Relaxed structures from a DFT study of these cases:
- an inhibitor layer of pyridine (bound by pyridine → C5H4N* + H*) on amorphous MoO3 with 4.1 OH per nm² (a model of molybdenum's native oxide)
- a full inhibitor layer of pyridine (bound by pyridine → C5H4N* + H*) on amorphous MoO3 with 4.1 OH per nm² (a model of molybdenum's native oxide)

They can include metastable forms and reference structures, such as a clean host or a free molecule. Learned potentials proposed many of the starting structures, and made any amorphous part.

A slab (C5H11Mo24NO75), relaxed in r2SCAN+rVV10 with the first 43 atoms held:
116
Lattice="13 0 0 -6.5 11.2583 0 0 0 30" pbc="T T F"
O -2.151 4.494 6
O -0.95 9.185 7.229
O 8.567 1.091 7.396
Mo -2.117 4.834 7.626
O -1.539 6.527 7.747
O 6.435 5.624 7.984
O 9.152 5.327 8.115
O -0.499 4.087 8.322
O 10.257 3.019 8.43
O 5.813 8.746 8.506
O 2.169 2.164 8.592
O 3.189 4.625 8.637
Mo -1.074 8.255 8.609
O 0.763 7.199 8.722
Mo 8.963 1.84 8.828
O 2.924 8.847 8.979
O 7.749 3.328 9.081
Mo 7.602 5.463 9.164
O -2.623 8.65 9.317
O 4.824 2.537 9.488
Mo 2.947 3.269 9.6
O 0.022 9.267 9.84
O 9.829 0.616 9.915
O -0.38 1.605 9.937
O 7.693 7.056 9.885
Mo 1.635 8.255 9.87
Mo -0.291 3.282 9.985
O -5.095 9.765 10.029
O 7.378 1.193 10.089
Mo 6.277 8.704 10.109
O -2.503 11.09 10.23
Mo 6.331 2.698 10.397
O 1.331 3.843 10.587
O 6.424 4.612 10.554
O -1.199 6.78 10.633
O 5.244 7.024 10.683
O 5.21 9.742 10.908
Mo -3.538 9.984 10.949
O 9.081 5.018 10.977
O -1.529 3.874 11.064
O 2.178 7.141 11.236
O 3.85 4.557 11.278
O 2.118 9.838 11.312
O 3.022 2.044 11.456
Mo 9.037 0.25 11.638
O 9.056 2.453 11.698
Mo 4.887 5.783 11.903
O -2.724 8.586 11.976
O 5.927 2.258 12.057
Mo 9.662 4.04 12.281
Mo -1.515 7.226 12.258
O -4.099 10.894 12.352
O 7.074 8.3 12.456
O 10.375 0.201 12.638
O 0.138 7.756 12.769
O -2.122 5.726 12.933
O 7.64 0.505 12.955
O 0.793 1.976 13.018
Mo 2.684 1.672 13.122
O 6.107 5.181 13.077
O 3.892 6.699 13.103
Mo 1.956 7.112 13.22
O 11.056 3.052 13.523
O 4.499 0.695 13.645
O 8.596 4.401 13.607
Mo 6.192 1.296 13.73
O 3.258 3.047 13.904
O 1.465 5.653 13.897
Mo 7.042 8.371 14.188
Mo -0.573 2.216 14.268
O 2.192 8.286 14.449
O -1.942 7.972 14.461
O 6.496 2.881 14.577
O -4.531 9.149 14.833
O 5.623 9.256 14.814
O 2.131 0.719 14.917
Mo 6.706 4.719 14.924
O 7.168 6.723 14.919
H -2.217 10.677 14.934
O 11.936 0.7 14.995
H 2.867 9.498 15.156
O 6.644 0.265 15.407
O 0.043 3.213 15.5
O 3.269 10.268 15.662
O 5.287 4.921 15.766
O -2.439 10.345 15.829
H -0.911 4.647 15.856
H 8.499 6.827 16.009
O -1.664 5.244 16.056
Mo -2.474 8.313 16.064
O 8.056 4.539 16.265
Mo 4.959 10.38 16.427
Mo -4.332 11.052 16.435
O -3.639 6.841 16.485
C 6.742 0.749 16.601
H 4.896 1.84 16.697
O 10.23 2.802 16.701
O -6.062 10.679 16.728
H 2.052 11.108 16.775
Mo 9.83 4.481 16.866
O -1.153 8.076 17.055
H 10.782 1.446 17.203
C 5.797 1.57 17.231
N 7.861 0.417 17.291
O -3.778 9.326 17.434
O 10.99 0.507 17.533
O 4.97 9.087 17.493
O 2.585 0.926 17.601
H -4.477 8.804 17.843
C 8.111 0.843 18.546
C 6.037 2.016 18.511
O 9.823 4.787 18.524
H 9.05 0.523 18.971
H 5.309 2.657 18.992
C 7.209 1.652 19.185
H 7.418 2 20.185

A slab (C5H11Mo24NO75), relaxed in r2SCAN+rVV10 with the first 43 atoms held:
116
Lattice="13 0 0 -6.5 11.2583 0 0 0 30" pbc="T T F"
O -2.151 4.494 6
O -0.95 9.185 7.229
O 8.567 1.091 7.396
Mo -2.117 4.834 7.626
O -1.539 6.527 7.747
O 6.435 5.624 7.984
O 9.152 5.327 8.115
O -0.499 4.087 8.322
O 10.257 3.019 8.43
O 5.813 8.746 8.506
O 2.169 2.164 8.592
O 3.189 4.625 8.637
Mo -1.074 8.255 8.609
O 0.763 7.199 8.722
Mo 8.963 1.84 8.828
O 2.924 8.847 8.979
O 7.749 3.328 9.081
Mo 7.602 5.463 9.164
O -2.623 8.65 9.317
O 4.824 2.537 9.488
Mo 2.947 3.269 9.6
O 0.022 9.267 9.84
O 9.829 0.616 9.915
O -0.38 1.605 9.937
O 7.693 7.056 9.885
Mo 1.635 8.255 9.87
Mo -0.291 3.282 9.985
O -5.095 9.765 10.029
O 7.378 1.193 10.089
Mo 6.277 8.704 10.109
O -2.503 11.09 10.23
Mo 6.331 2.698 10.397
O 1.331 3.843 10.587
O 6.424 4.612 10.554
O -1.199 6.78 10.633
O 5.244 7.024 10.683
O 5.21 9.742 10.908
Mo -3.538 9.984 10.949
O 9.081 5.018 10.977
O -1.529 3.874 11.064
O 2.178 7.141 11.236
O 3.85 4.557 11.278
O 2.118 9.838 11.312
O 3.027 2.041 11.444
Mo 9.019 0.251 11.653
O 9.048 2.461 11.711
Mo 4.887 5.782 11.906
O -2.727 8.586 11.977
O 5.939 2.338 12.071
Mo 9.666 4.045 12.282
Mo -1.511 7.23 12.257
O -4.106 10.897 12.349
O 7.085 8.31 12.459
O 10.357 0.214 12.658
O 0.141 7.766 12.767
O 7.609 0.481 12.92
O -2.111 5.73 12.934
O 0.81 1.988 13.024
Mo 2.696 1.666 13.11
O 6.106 5.179 13.08
O 3.894 6.703 13.099
Mo 1.958 7.129 13.218
O 11.065 3.059 13.526
O 4.515 0.663 13.588
O 8.609 4.43 13.609
Mo 6.185 1.318 13.749
O 3.306 3.026 13.894
O 1.472 5.674 13.91
Mo 7.054 8.39 14.191
Mo -0.562 2.227 14.27
O 2.208 8.31 14.437
O -1.934 7.973 14.46
O 6.602 2.853 14.586
O -4.517 9.166 14.834
O 5.637 9.275 14.814
O 2.157 0.726 14.91
Mo 6.743 4.755 14.925
O 7.177 6.744 14.935
H -2.209 10.665 14.909
O 11.952 0.712 15.003
H 2.887 9.513 15.16
O 6.684 0.27 15.398
O 0.055 3.227 15.498
O 3.287 10.272 15.683
O 5.322 4.884 15.777
O -2.416 10.353 15.814
H -0.892 4.664 15.858
H 8.518 6.846 16.036
O -1.647 5.257 16.066
Mo -2.451 8.323 16.066
O 8.094 4.549 16.274
Mo 4.979 10.398 16.438
Mo -4.308 11.064 16.431
O -3.617 6.86 16.506
C 6.757 0.748 16.597
H 4.918 1.854 16.672
O 10.263 2.804 16.722
O -6.037 10.699 16.729
H 2.062 11.1 16.787
Mo 9.856 4.484 16.883
O -1.122 8.091 17.048
H 10.796 1.463 17.218
C 5.814 1.579 17.213
N 7.869 0.411 17.298
O -3.747 9.345 17.436
O 11.01 0.519 17.545
O 5.008 9.102 17.5
O 2.617 0.941 17.592
H -4.441 8.824 17.853
C 6.046 2.03 18.494
O 9.845 4.796 18.54
C 8.111 0.843 18.552
H 9.045 0.52 18.987
H 5.318 2.678 18.965
C 7.209 1.661 19.179
H 7.412 2.014 20.179

A slab (C10H16Mo24N2O75), relaxed in r2SCAN+rVV10 with the first 43 atoms held:
127
Lattice="13 0 0 -6.5 11.2583 0 0 0 30" pbc="T T F"
O -2.151 4.494 6
O -0.95 9.185 7.229
O 8.567 1.091 7.396
Mo -2.117 4.834 7.626
O -1.539 6.527 7.747
O 6.435 5.624 7.984
O 9.152 5.327 8.115
O -0.499 4.087 8.322
O 10.257 3.019 8.43
O 5.813 8.746 8.506
O 2.169 2.164 8.592
O 3.189 4.625 8.637
Mo -1.074 8.255 8.609
O 0.763 7.199 8.722
Mo 8.963 1.84 8.828
O 2.924 8.847 8.979
O 7.749 3.328 9.081
Mo 7.602 5.463 9.164
O -2.623 8.65 9.317
O 4.824 2.537 9.488
Mo 2.947 3.269 9.6
O 0.022 9.267 9.84
O 9.829 0.616 9.915
O -0.38 1.605 9.937
O 7.693 7.056 9.885
Mo 1.635 8.255 9.87
Mo -0.291 3.282 9.985
O -5.095 9.765 10.029
O 7.378 1.193 10.089
Mo 6.277 8.704 10.109
O -2.503 11.09 10.23
Mo 6.331 2.698 10.397
O 1.331 3.843 10.587
O 6.424 4.612 10.554
O -1.199 6.78 10.633
O 5.244 7.024 10.683
O 5.21 9.742 10.908
Mo -3.538 9.984 10.949
O 9.081 5.018 10.977
O -1.529 3.874 11.064
O 2.178 7.141 11.236
O 3.85 4.557 11.278
O 2.118 9.838 11.312
O 3.022 2.056 11.465
Mo 9.03 0.253 11.655
O 9.08 2.459 11.715
Mo 4.915 5.759 11.887
O -2.692 8.592 11.984
O 5.924 2.326 12.072
Mo 9.676 4.047 12.272
Mo -1.492 7.247 12.259
O 7.234 8.252 12.339
O -4.122 10.881 12.337
O 10.376 0.223 12.656
O 0.208 7.744 12.759
O 7.644 0.488 12.93
O -2.129 5.772 12.944
O 0.787 1.965 13.009
O 6.091 5.205 13.12
O 3.851 6.693 13.08
Mo 1.943 6.962 13.145
Mo 2.792 1.68 13.153
O 11.115 3.114 13.538
O 1.428 5.417 13.497
O 4.453 0.729 13.632
O 8.612 4.417 13.599
Mo 6.235 1.368 13.748
O 3.232 3.126 13.893
Mo 7.181 8.378 14.07
Mo -0.522 2.245 14.236
O -1.813 8.057 14.433
O 6.593 2.886 14.646
O 5.711 9.235 14.574
O 2.071 7.884 14.715
O -4.419 9.186 14.746
O 2.075 0.787 14.918
Mo 6.809 4.783 14.946
O 7.305 6.757 14.876
H 2.447 8.776 14.934
H -2.226 10.831 14.92
O 11.855 0.73 15.006
O 6.687 0.259 15.444
O 0.129 3.22 15.467
O 3.261 10.091 15.535
O -2.439 10.452 15.809
O 5.441 4.981 15.883
H 8.667 6.866 15.894
H -0.857 4.558 16.008
Mo -2.383 8.427 16.021
Mo 4.859 10.428 16.024
O -1.566 5.193 16.247
O 8.205 4.573 16.278
O -3.504 6.929 16.427
Mo -4.38 11.053 16.403
C 6.745 0.737 16.626
O -6.066 10.543 16.621
H 4.89 1.823 16.688
H 2.056 11.119 16.882
O -1.076 8.226 17.044
O 10.266 2.838 17.122
Mo 9.886 4.516 17.054
C 5.783 1.564 17.241
O 4.997 8.77 17.261
N 7.854 0.427 17.357
O -3.745 9.345 17.402
H 10.931 1.194 17.473
O 11.041 0.227 17.619
O 2.431 0.896 17.642
H -4.427 8.729 17.693
H 6.324 6.571 17.767
C 5.812 8.597 18.227
C 6.511 7.392 18.448
C 5.999 2.03 18.514
C 8.085 0.886 18.606
O 9.733 5.036 18.669
H 5.588 10.517 18.834
H 9.027 0.586 19.04
H 5.254 2.669 18.972
N 6.058 9.633 19.085
C 7.167 1.694 19.216
C 7.43 7.313 19.471
H 8.015 6.408 19.591
C 6.958 9.57 20.087
H 7.36 2.069 20.21
C 7.659 8.417 20.311
H -5.907 10.478 20.658
H -4.605 8.379 21.1

A slab (C15H21Mo24N3O75), relaxed in r2SCAN+rVV10 with the first 43 atoms held:
138
Lattice="13 0 0 -6.5 11.2583 0 0 0 30" pbc="T T F"
O -2.151 4.494 6
O -0.95 9.185 7.229
O 8.567 1.091 7.396
Mo -2.117 4.834 7.626
O -1.539 6.527 7.747
O 6.435 5.624 7.984
O 9.152 5.327 8.115
O -0.499 4.087 8.322
O 10.257 3.019 8.43
O 5.813 8.746 8.506
O 2.169 2.164 8.592
O 3.189 4.625 8.637
Mo -1.074 8.255 8.609
O 0.763 7.199 8.722
Mo 8.963 1.84 8.828
O 2.924 8.847 8.979
O 7.749 3.328 9.081
Mo 7.602 5.463 9.164
O -2.623 8.65 9.317
O 4.824 2.537 9.488
Mo 2.947 3.269 9.6
O 0.022 9.267 9.84
O 9.829 0.616 9.915
O -0.38 1.605 9.937
O 7.693 7.056 9.885
Mo 1.635 8.255 9.87
Mo -0.291 3.282 9.985
O -5.095 9.765 10.029
O 7.378 1.193 10.089
Mo 6.277 8.704 10.109
O -2.503 11.09 10.23
Mo 6.331 2.698 10.397
O 1.331 3.843 10.587
O 6.424 4.612 10.554
O -1.199 6.78 10.633
O 5.244 7.024 10.683
O 5.21 9.742 10.908
Mo -3.538 9.984 10.949
O 9.081 5.018 10.977
O -1.529 3.874 11.064
O 2.178 7.141 11.236
O 3.85 4.557 11.278
O 2.118 9.838 11.312
Mo 9.012 0.246 11.639
O 2.892 2.086 11.581
O 9.022 2.47 11.684
Mo 4.946 5.738 11.887
O -2.691 8.594 11.983
O 5.894 2.234 12.061
Mo 9.718 4.014 12.227
Mo -1.45 7.265 12.248
O -4.129 10.908 12.338
O 7.147 8.298 12.404
O 10.337 0.202 12.66
O 0.202 7.806 12.678
O 7.61 0.474 12.918
O -2.014 5.717 12.949
O 6.136 5.121 13.1
O 3.922 6.647 13.104
Mo 2.021 7.082 13.191
Mo 2.589 1.711 13.259
O 11.135 2.858 13.368
O 0.795 2.262 13.497
O 4.493 0.607 13.681
Mo 6.143 1.269 13.683
O 8.801 4.387 13.686
O 1.402 5.641 13.838
O 3.389 2.976 14.046
Mo 7.148 8.317 14.137
H -1.482 5.142 14.374
O -1.703 7.979 14.363
O 2.161 8.26 14.422
Mo -0.739 2.428 14.642
O 6.549 2.8 14.616
O -4.375 9.085 14.784
O 5.706 9.139 14.807
Mo 6.817 4.644 14.939
O 7.325 6.665 14.86
O 2.194 0.596 14.996
H 2.926 9.816 15.007
H -2.07 10.594 14.991
O 12.058 0.781 15.075
O -1.321 4.638 15.217
O 6.719 0.164 15.317
H 8.711 6.634 15.549
O 3.252 10.415 15.705
O 5.472 4.937 15.885
O -2.264 10.2 15.872
O -3.372 6.561 15.96
Mo -2.294 8.213 15.968
O 10.618 2.679 16.057
H 0.086 5.302 16.05
O 0.542 2.906 16.174
O 8.183 4.391 16.228
H 10.191 1.862 16.351
Mo 10.046 4.563 16.388
Mo 5.046 10.114 16.424
Mo -4.28 10.768 16.389
C 6.75 0.448 16.563
C 1.319 3.822 16.647
N 0.963 5.128 16.557
H 4.954 1.614 16.711
H 2.093 10.786 16.662
H 1.344 7.139 16.781
O -6.022 10.489 16.794
C 1.738 6.151 16.972
O -1.039 7.751 16.993
C 5.78 1.191 17.266
C 2.537 3.532 17.283
O -3.729 8.924 17.319
N 1.303 11.206 17.262
H 2.824 2.493 17.369
H -4.464 8.345 17.547
C 2.94 5.901 17.573
O 4.876 8.93 17.595
O 10.863 0.421 17.699
C 3.329 4.564 17.733
O 2.727 0.417 17.759
H 3.576 6.722 17.871
O -2.527 4.777 17.987
H 0.293 0.346 18.125
H 4.287 4.341 18.185
C 11.478 1.156 18.549
C 7.915 0.067 18.595
C 5.885 1.313 18.628
N -0.178 1.032 18.731
H 2.297 10.874 19.029
H 5.117 1.849 19.174
H 9.759 2.264 19.183
C 6.961 0.733 19.32
C 10.823 2.132 19.328
H 1.608 1.599 19.565
C 0.546 1.803 19.567
C -1.456 2.924 20.185
C -0.069 2.765 20.318
H 7.05 0.807 20.394
H -1.966 3.7 20.743
H 0.513 3.392 20.977

A slab (C20H26Mo24N4O75), relaxed in r2SCAN+rVV10 with the first 43 atoms held:
149
Lattice="13 0 0 -6.5 11.2583 0 0 0 30" pbc="T T F"
O -2.151 4.494 6
O -0.95 9.185 7.229
O 8.567 1.091 7.396
Mo -2.117 4.834 7.626
O -1.539 6.527 7.747
O 6.435 5.624 7.984
O 9.152 5.327 8.115
O -0.499 4.087 8.322
O 10.257 3.019 8.43
O 5.813 8.746 8.506
O 2.169 2.164 8.592
O 3.189 4.625 8.637
Mo -1.074 8.255 8.609
O 0.763 7.199 8.722
Mo 8.963 1.84 8.828
O 2.924 8.847 8.979
O 7.749 3.328 9.081
Mo 7.602 5.463 9.164
O -2.623 8.65 9.317
O 4.824 2.537 9.488
Mo 2.947 3.269 9.6
O 0.022 9.267 9.84
O 9.829 0.616 9.915
O -0.38 1.605 9.937
O 7.693 7.056 9.885
Mo 1.635 8.255 9.87
Mo -0.291 3.282 9.985
O -5.095 9.765 10.029
O 7.378 1.193 10.089
Mo 6.277 8.704 10.109
O -2.503 11.09 10.23
Mo 6.331 2.698 10.397
O 1.331 3.843 10.587
O 6.424 4.612 10.554
O -1.199 6.78 10.633
O 5.244 7.024 10.683
O 5.21 9.742 10.908
Mo -3.538 9.984 10.949
O 9.081 5.018 10.977
O -1.529 3.874 11.064
O 2.178 7.141 11.236
O 3.85 4.557 11.278
O 2.118 9.838 11.312
Mo 8.966 0.252 11.643
O 2.858 2.098 11.64
O 8.975 2.491 11.738
Mo 4.972 5.715 11.869
O -2.649 8.623 12.039
O 5.901 2.241 12.061
Mo 9.711 4.028 12.242
Mo -1.418 7.283 12.242
O 7.185 8.198 12.33
O -4.14 10.89 12.33
O 10.28 0.239 12.699
O 0.239 7.802 12.679
O 7.574 0.407 12.923
O -1.991 5.784 13
O 6.094 5.049 13.121
O 3.937 6.648 13.103
Mo 2.05 7.055 13.171
Mo 2.65 1.738 13.344
O 11.142 2.911 13.361
O 4.482 0.629 13.641
Mo 6.136 1.293 13.675
O 0.845 2.485 13.675
O 8.824 4.474 13.69
O 1.426 5.569 13.745
O 3.477 2.999 14.127
Mo 7.164 8.285 14.059
H -1.338 5.195 14.516
O -1.491 8.105 14.535
O 2.138 8.188 14.451
Mo -0.735 2.51 14.644
O 6.753 2.775 14.565
O -4.235 8.803 14.744
O 5.864 9.352 14.687
H 3.23 10.694 14.69
O 2.188 0.596 14.946
O 7.079 6.664 14.88
O 12.09 0.822 14.988
Mo 6.801 4.645 14.958
H 1.539 4.587 15.18
H -2.113 10.843 15.171
O -1.24 4.627 15.314
O 6.702 0.218 15.383
H 8.645 6.546 15.661
O 3.372 10.683 15.651
Mo -2.608 8.372 15.774
H 3.19 5.977 15.889
H 9.935 1.918 15.991
O 10.528 2.68 16.012
O 5.461 4.723 15.96
O -3.435 6.533 16.005
H 0.619 8.3 15.98
O -2.324 10.429 16.035
O 8.192 4.416 16.222
N 1.785 4.497 16.177
Mo 5.187 10.303 16.284
O 0.302 2.77 16.443
Mo 10.047 4.588 16.416
C 6.775 0.737 16.546
H 4.932 1.85 16.582
C 2.74 5.331 16.63
H 2.786 8.576 16.611
Mo -4.208 11.09 16.571
H 2.143 11.199 16.734
O -5.971 10.818 16.815
C 1.154 3.576 16.95
N 0.779 8.345 16.988
C 5.812 1.576 17.146
N 7.894 0.446 17.267
O 5.156 8.921 17.264
O -1.447 7.994 17.407
C 2.055 8.519 17.402
O -3.932 9.227 17.394
H -4.78 8.802 17.564
O 11.074 0.423 17.741
O 2.747 1.049 17.666
C -0.284 8.222 17.849
C 3.107 5.318 17.948
O -2.591 4.631 18.064
C 1.514 3.543 18.312
H 3.887 5.983 18.287
C 6.006 2.026 18.425
H 10.854 2.757 18.432
C 8.087 0.872 18.532
C 2.346 8.632 18.731
C 11.645 0.886 18.77
C 2.469 4.405 18.795
H 5.257 2.668 18.874
H 1.063 2.783 18.929
H 9.008 0.549 18.993
H 3.376 8.771 19.027
C 7.155 1.66 19.148
N 11.367 2.188 19.108
C 0.004 8.33 19.229
H 6.262 10.423 19.373
C 12.499 0.177 19.648
C 1.29 8.541 19.656
H 2.745 4.356 19.843
H -0.833 8.245 19.908
H 7.319 1.996 20.161
C -1.194 2.787 20.233
H -1.494 3.82 20.346
H 1.491 8.634 20.717
C -0.046 0.777 20.794
C -0.408 2.101 21.115
H 0.608 0.225 21.46
H -0.057 2.582 22.015

A slab (C20H26Mo24N4O75, net moment 4 μB), relaxed in r2SCAN+rVV10 with the first 43 atoms held:
149
Lattice="13 0 0 -6.5 11.2583 0 0 0 30" pbc="T T F"
O -2.151 4.494 6
O -0.95 9.185 7.229
O 8.567 1.091 7.396
Mo -2.117 4.834 7.626
O -1.539 6.527 7.747
O 6.435 5.624 7.984
O 9.152 5.327 8.115
O -0.499 4.087 8.322
O 10.257 3.019 8.43
O 5.813 8.746 8.506
O 2.169 2.164 8.592
O 3.189 4.625 8.637
Mo -1.074 8.255 8.609
O 0.763 7.199 8.722
Mo 8.963 1.84 8.828
O 2.924 8.847 8.979
O 7.749 3.328 9.081
Mo 7.602 5.463 9.164
O -2.623 8.65 9.317
O 4.824 2.537 9.488
Mo 2.947 3.269 9.6
O 0.022 9.267 9.84
O 9.829 0.616 9.915
O -0.38 1.605 9.937
O 7.693 7.056 9.885
Mo 1.635 8.255 9.87
Mo -0.291 3.282 9.985
O -5.095 9.765 10.029
O 7.378 1.193 10.089
Mo 6.277 8.704 10.109
O -2.503 11.09 10.23
Mo 6.331 2.698 10.397
O 1.331 3.843 10.587
O 6.424 4.612 10.554
O -1.199 6.78 10.633
O 5.244 7.024 10.683
O 5.21 9.742 10.908
Mo -3.538 9.984 10.949
O 9.081 5.018 10.977
O -1.529 3.874 11.064
O 2.178 7.141 11.236
O 3.85 4.557 11.278
O 2.118 9.838 11.312
Mo 9.003 0.246 11.646
O 2.835 2.1 11.744
O 9.005 2.487 11.746
Mo 4.932 5.747 11.889
O -2.651 8.599 12.038
O 5.894 2.331 12.074
Mo -1.415 7.29 12.24
Mo 9.704 4.042 12.257
O 7.21 8.195 12.309
O -4.126 10.823 12.348
O 0.241 7.881 12.632
O 10.292 0.207 12.727
O 7.576 0.444 12.867
O -1.992 5.792 13.006
O 6.1 5.134 13.119
O 3.904 6.682 13.108
Mo 2.022 7.167 13.179
O 11.103 2.978 13.411
Mo 2.787 1.862 13.482
Mo 6.241 1.395 13.72
O 8.768 4.504 13.67
O 4.465 0.798 13.763
O 0.809 2.727 13.814
O 1.385 5.74 13.867
Mo 7.218 8.391 14.024
O 3.451 3.269 14.151
O 2.176 8.373 14.385
H -1.346 5.267 14.526
O -1.425 8.112 14.527
O 6.745 2.868 14.63
O -4.159 8.866 14.634
Mo -0.737 2.619 14.689
O 5.902 9.447 14.659
H 3.235 10.579 14.743
O 7.132 6.782 14.863
O 2.161 0.782 14.968
O 12.097 0.937 15.004
Mo 6.826 4.775 14.958
H -2.188 11.004 15.045
H 1.454 4.612 15.249
O -1.232 4.715 15.336
O 6.795 0.278 15.404
H 8.693 6.654 15.68
Mo -2.558 8.488 15.73
O 3.429 10.694 15.686
H 3.193 5.92 15.869
O -2.339 10.545 15.918
H 9.804 2.088 15.969
O 5.5 4.882 15.968
O -3.387 6.638 16.014
H 0.643 8.384 15.963
O 10.47 2.777 16.086
N 1.733 4.517 16.233
O 8.229 4.518 16.262
Mo 5.262 10.34 16.314
Mo 10.07 4.7 16.468
C 6.848 0.728 16.591
O 0.19 2.853 16.574
C 2.748 5.304 16.637
H 2.827 8.557 16.598
Mo -4.148 11.203 16.626
H 5.012 1.853 16.661
H 2.214 11.174 16.764
O -5.974 10.856 16.856
C 1.097 3.625 17.036
N 0.812 8.377 16.971
C 5.88 1.54 17.225
N 7.956 0.392 17.316
O 5.08 8.945 17.26
O -3.924 9.292 17.319
O -1.428 8.126 17.392
C 2.094 8.488 17.386
H -4.776 8.882 17.503
O 11.112 0.469 17.743
O 2.777 1.066 17.817
C -0.252 8.27 17.831
C 3.176 5.275 17.935
O -2.539 4.766 18.11
H 4.005 5.899 18.233
H 10.841 2.779 18.387
C 1.517 3.582 18.381
C 6.046 1.9 18.536
C 8.123 0.734 18.61
C 2.391 8.532 18.719
C 11.67 0.95 18.772
C 2.533 4.398 18.815
H 5.285 2.506 19.013
H 1.065 2.845 19.023
H 3.426 8.62 19.016
H 9.032 0.377 19.07
N 11.354 2.243 19.09
C 0.042 8.303 19.214
C 7.18 1.482 19.257
H 6.33 10.525 19.405
C 1.336 8.44 19.644
C 12.528 0.271 19.667
H 2.857 4.337 19.849
H -0.797 8.225 19.891
C -1.249 2.868 20.215
H 7.321 1.747 20.295
H -1.574 3.895 20.305
H 1.545 8.477 20.707
C -0.063 0.893 20.82
C -0.467 2.207 21.121
H 0.587 0.364 21.506
H -0.147 2.705 22.025

A slab (C10H16Mo24N2O75), relaxed in r2SCAN+rVV10 with the first 43 atoms held:
127
Lattice="13 0 0 -6.5 11.2583 0 0 0 30" pbc="T T F"
O -2.151 4.494 6
O -0.95 9.185 7.229
O 8.567 1.091 7.396
Mo -2.117 4.834 7.626
O -1.539 6.527 7.747
O 6.435 5.624 7.984
O 9.152 5.327 8.115
O -0.499 4.087 8.322
O 10.257 3.019 8.43
O 5.813 8.746 8.506
O 2.169 2.164 8.592
O 3.189 4.625 8.637
Mo -1.074 8.255 8.609
O 0.763 7.199 8.722
Mo 8.963 1.84 8.828
O 2.924 8.847 8.979
O 7.749 3.328 9.081
Mo 7.602 5.463 9.164
O -2.623 8.65 9.317
O 4.824 2.537 9.488
Mo 2.947 3.269 9.6
O 0.022 9.267 9.84
O 9.829 0.616 9.915
O -0.38 1.605 9.937
O 7.693 7.056 9.885
Mo 1.635 8.255 9.87
Mo -0.291 3.282 9.985
O -5.095 9.765 10.029
O 7.378 1.193 10.089
Mo 6.277 8.704 10.109
O -2.503 11.09 10.23
Mo 6.331 2.698 10.397
O 1.331 3.843 10.587
O 6.424 4.612 10.554
O -1.199 6.78 10.633
O 5.244 7.024 10.683
O 5.21 9.742 10.908
Mo -3.538 9.984 10.949
O 9.081 5.018 10.977
O -1.529 3.874 11.064
O 2.178 7.141 11.236
O 3.85 4.557 11.278
O 2.118 9.838 11.312
Mo 9.027 0.243 11.636
O 2.915 2.084 11.557
O 9.035 2.46 11.674
Mo 4.947 5.738 11.887
O -2.689 8.599 11.977
O 5.89 2.223 12.056
Mo 9.715 4.012 12.225
Mo -1.457 7.268 12.248
O -4.128 10.91 12.338
O 7.155 8.256 12.407
O 10.347 0.194 12.658
O 0.197 7.791 12.707
O 7.615 0.473 12.918
O -2.043 5.731 12.946
O 6.123 5.116 13.108
O 3.917 6.649 13.098
Mo 2.581 1.718 13.229
Mo 2.015 7.061 13.191
O 0.802 2.253 13.429
O 11.137 2.896 13.394
O 4.492 0.607 13.693
Mo 6.15 1.256 13.682
O 8.77 4.37 13.665
O 1.413 5.598 13.796
O 3.374 2.976 14.034
Mo 7.141 8.308 14.141
H -1.55 5.214 14.396
O -1.767 8.002 14.364
O 2.178 8.2 14.464
Mo -0.712 2.459 14.642
O 6.521 2.799 14.599
O 5.726 9.159 14.748
O -4.399 9.064 14.813
Mo 6.825 4.634 14.941
O 7.319 6.647 14.86
O 2.188 0.606 15.007
O 12.129 0.793 15.013
H 3.009 9.574 15.013
H -2.127 10.664 15.001
O -1.358 4.709 15.23
O 6.696 0.187 15.349
O 3.356 10.344 15.522
H 8.703 6.608 15.602
O 5.495 4.912 15.908
O -2.335 10.251 15.874
H 0.066 5.384 16.031
O -3.39 6.557 16.039
Mo -2.366 8.242 15.968
O 10.755 2.671 16.124
O 0.627 3.006 16.056
O 8.216 4.342 16.22
Mo 10.063 4.526 16.435
Mo -4.297 10.835 16.434
C 6.817 0.627 16.547
N 0.948 5.227 16.533
Mo 4.99 10.301 16.474
C 1.351 3.934 16.59
H 2.187 11.088 16.613
H 4.926 1.612 16.746
H 10.715 1.903 16.74
O -6.025 10.448 16.739
H 1.239 7.239 16.849
C 1.672 6.262 17.004
O -1.104 7.795 16.986
N 7.979 0.331 17.187
C 5.848 1.361 17.253
H 2.866 2.636 17.336
C 2.558 3.667 17.252
O 4.802 8.929 17.442
O -3.738 9.024 17.366
O 11.068 0.372 17.49
C 2.87 6.036 17.623
O 2.644 0.587 17.712
H -4.475 8.485 17.674
C 3.3 4.711 17.755
O -2.512 4.713 18.031
H 3.466 6.869 17.968
H 4.247 4.506 18.237
C 8.231 0.684 18.465
C 6.088 1.722 18.556
H 9.201 0.396 18.845
H 5.331 2.268 19.106
C 7.296 1.38 19.182
H 7.502 1.658 20.205
